Relaxed structures: Ba2LuBiO6

In Ba2LuBiO6, one Bi atom in 4 was replaced by Si or Ge. All runs used one cell of 40 atoms, in which the atoms and the lattice relaxed.

Ba2LuBiO6 (C2/m), relaxed in r2SCANh:
{"group": "C2/m", "cell": {"a": 10.407, "b": 6.009, "c": 6.03, "beta": 125.37}, "sites": [["Ba", "4i", 0.2497, 0, 0.7485], ["Bi", "2d", 0, 0.5, 0.5], ["Lu", "2a", 0, 0, 0], ["O", "4i", 0.2441, 0.5, 0.7852], ["O", "8j", 0.0212, 0.2553, 0.2774]]}

Si substituting for Bi in Ba2LuBiO6 (C2/m), 1 in 4, spin-polarized, relaxed in r2SCAN:
{"group": "C2/m", "cell": {"a": 11.956, "b": 11.91, "c": 10.316, "beta": 125.39}, "sites": [["Ba", "4i", 0.124, 0, 0.2588], ["Ba", "4i", 0.1327, 0.5, 0.2553], ["Ba", "8j", 0.121, 0.2424, 0.7421], ["Bi", "2d", 0, 0.5, 0.5], ["Bi", "4g", 0, 0.2495, 0], ["Lu", "4f", 0.25, 0.25, 0.5], ["Lu", "4i", 0.2476, 0, 0.9971], ["O", "4i", 0.113, 0, 0.7148], ["O", "4i", 0.1393, 0.5, 0.7473], ["O", "8j", 0.1087, 0.1114, 0.4946], ["O", "8j", 0.111, 0.127, 0.9769], ["O", "8j", 0.1152, 0.3767, 0.4841], ["O", "8j", 0.121, 0.3734, 0.9965], ["O", "8j", 0.1364, 0.2484, 0.2473], ["Si", "2c", 0, 0, 0.5]]}

Si substituting for Bi in Ba2LuBiO6 (C2/m), 1 in 4, spin-polarized, relaxed in PBEsol:
{"group": "C2/m", "cell": {"a": 11.91, "b": 11.857, "c": 10.259, "beta": 125.43}, "sites": [["Ba", "4i", 0.1216, 0, 0.2611], ["Ba", "4i", 0.135, 0.5, 0.2544], ["Ba", "8j", 0.1204, 0.2432, 0.7418], ["Bi", "2d", 0, 0.5, 0.5], ["Bi", "4g", 0, 0.2492, 0], ["Lu", "4f", 0.25, 0.25, 0.5], ["Lu", "4i", 0.2476, 0, 0.9982], ["O", "4i", 0.1173, 0, 0.7161], ["O", "4i", 0.1512, 0.5, 0.7475], ["O", "8j", 0.1064, 0.1269, 0.9664], ["O", "8j", 0.1073, 0.1122, 0.491], ["O", "8j", 0.1095, 0.3762, 0.4719], ["O", "8j", 0.1165, 0.3741, 0.987], ["O", "8j", 0.146, 0.247, 0.248], ["Si", "2c", 0, 0, 0.5]]}

Si substituting for Bi in Ba2LuBiO6 (C2/m), 1 in 4, spin-polarized, relaxed in HSE06:
{"group": "C2/m", "cell": {"a": 11.944, "b": 11.885, "c": 10.305, "beta": 125.35}, "sites": [["Ba", "4i", 0.1233, 0, 0.2592], ["Ba", "4i", 0.1325, 0.5, 0.2547], ["Ba", "8j", 0.1207, 0.2413, 0.7416], ["Bi", "2d", 0, 0.5, 0.5], ["Bi", "4g", 0, 0.2494, 0], ["Lu", "4f", 0.25, 0.25, 0.5], ["Lu", "4i", 0.2489, 0, 0.0002], ["O", "4i", 0.1141, 0, 0.714], ["O", "4i", 0.1422, 0.5, 0.7449], ["O", "8j", 0.1073, 0.1108, 0.4931], ["O", "8j", 0.1085, 0.1276, 0.9735], ["O", "8j", 0.1123, 0.3773, 0.4798], ["O", "8j", 0.1185, 0.3728, 0.9931], ["O", "8j", 0.1388, 0.248, 0.2458], ["Si", "2c", 0, 0, 0.5]]}

Si substituting for Bi in Ba2LuBiO6 (C2/m), 1 in 4, spin-polarized, relaxed in r2SCANh:
{"group": "C2/m", "cell": {"a": 11.925, "b": 11.881, "c": 10.295, "beta": 125.36}, "sites": [["Ba", "4i", 0.1242, 0, 0.2582], ["Ba", "4i", 0.1323, 0.5, 0.2553], ["Ba", "8j", 0.1212, 0.2424, 0.7423], ["Bi", "2d", 0, 0.5, 0.5], ["Bi", "4g", 0, 0.2496, 0], ["Lu", "4f", 0.25, 0.25, 0.5], ["Lu", "4i", 0.248, 0, 0.9976], ["O", "4i", 0.112, 0, 0.7144], ["O", "4i", 0.1366, 0.5, 0.7465], ["O", "8j", 0.1088, 0.111, 0.4954], ["O", "8j", 0.1118, 0.1273, 0.9792], ["O", "8j", 0.116, 0.3771, 0.4865], ["O", "8j", 0.1215, 0.373, 0.9983], ["O", "8j", 0.1341, 0.2486, 0.2465], ["Si", "2c", 0, 0, 0.5]]}

Ge substituting for Bi in Ba2LuBiO6 (C2/m), 1 in 4, spin-polarized, relaxed in r2SCAN:
{"group": "C2/m", "cell": {"a": 11.996, "b": 11.947, "c": 10.346, "beta": 125.36}, "sites": [["Ba", "4i", 0.1242, 0, 0.2572], ["Ba", "4i", 0.1309, 0.5, 0.2542], ["Ba", "8j", 0.1216, 0.244, 0.7436], ["Bi", "2d", 0, 0.5, 0.5], ["Bi", "4g", 0, 0.2496, 0], ["Ge", "2c", 0, 0, 0.5], ["Lu", "4f", 0.25, 0.25, 0.5], ["Lu", "4i", 0.2484, 0, 0.9983], ["O", "4i", 0.1219, 0, 0.727], ["O", "4i", 0.1413, 0.5, 0.7464], ["O", "8j", 0.111, 0.1271, 0.9772], ["O", "8j", 0.1116, 0.1157, 0.492], ["O", "8j", 0.1136, 0.3769, 0.4814], ["O", "8j", 0.1179, 0.3732, 0.9907], ["O", "8j", 0.1386, 0.2483, 0.2466]]}

Ge substituting for Bi in Ba2LuBiO6 (C2/m), 1 in 4, spin-polarized, relaxed in PBEsol:
{"group": "C2/m", "cell": {"a": 11.953, "b": 11.884, "c": 10.295, "beta": 125.43}, "sites": [["Ba", "4i", 0.1213, 0, 0.2578], ["Ba", "4i", 0.1332, 0.5, 0.2535], ["Ba", "8j", 0.121, 0.244, 0.7438], ["Bi", "2d", 0, 0.5, 0.5], ["Bi", "4g", 0, 0.2494, 0], ["Ge", "2c", 0, 0, 0.5], ["Lu", "4f", 0.25, 0.25, 0.5], ["Lu", "4i", 0.2485, 0, 0.999], ["O", "4i", 0.1276, 0, 0.7294], ["O", "4i", 0.1514, 0.5, 0.7464], ["O", "8j", 0.1073, 0.1268, 0.9686], ["O", "8j", 0.1087, 0.3762, 0.4709], ["O", "8j", 0.11, 0.1165, 0.4875], ["O", "8j", 0.1135, 0.3739, 0.9813], ["O", "8j", 0.1471, 0.2473, 0.2474]]}

Ge substituting for Bi in Ba2LuBiO6 (C2/m), 1 in 4, spin-polarized, relaxed in HSE06:
{"group": "C2/m", "cell": {"a": 11.986, "b": 11.924, "c": 10.336, "beta": 125.34}, "sites": [["Ba", "4i", 0.1238, 0, 0.2571], ["Ba", "4i", 0.1297, 0.5, 0.2534], ["Ba", "8j", 0.1214, 0.2434, 0.7434], ["Bi", "2d", 0, 0.5, 0.5], ["Bi", "4g", 0, 0.2495, 0], ["Ge", "2c", 0, 0, 0.5], ["Lu", "4f", 0.25, 0.25, 0.5], ["Lu", "4i", 0.2495, 0, 0.001], ["O", "4i", 0.123, 0, 0.7261], ["O", "4i", 0.1432, 0.5, 0.7441], ["O", "8j", 0.1089, 0.1277, 0.9744], ["O", "8j", 0.11, 0.115, 0.4902], ["O", "8j", 0.1111, 0.3776, 0.478], ["O", "8j", 0.1155, 0.3727, 0.9877], ["O", "8j", 0.1403, 0.2481, 0.245]]}

Ge substituting for Bi in Ba2LuBiO6 (C2/m), 1 in 4, spin-polarized, relaxed in r2SCANh:
{"group": "C2/m", "cell": {"a": 11.967, "b": 11.916, "c": 10.325, "beta": 125.35}, "sites": [["Ba", "4i", 0.1245, 0, 0.2568], ["Ba", "4i", 0.13, 0.5, 0.2539], ["Ba", "8j", 0.1218, 0.2441, 0.7438], ["Bi", "2d", 0, 0.5, 0.5], ["Bi", "4g", 0, 0.2496, 0], ["Ge", "2c", 0, 0, 0.5], ["Lu", "4f", 0.25, 0.25, 0.5], ["Lu", "4i", 0.2488, 0, 0.9991], ["O", "4i", 0.1209, 0, 0.7262], ["O", "4i", 0.1396, 0.5, 0.7454], ["O", "8j", 0.1113, 0.1274, 0.9784], ["O", "8j", 0.1114, 0.1152, 0.4925], ["O", "8j", 0.1138, 0.3773, 0.4827], ["O", "8j", 0.118, 0.3729, 0.9917], ["O", "8j", 0.1371, 0.2485, 0.2458]]}
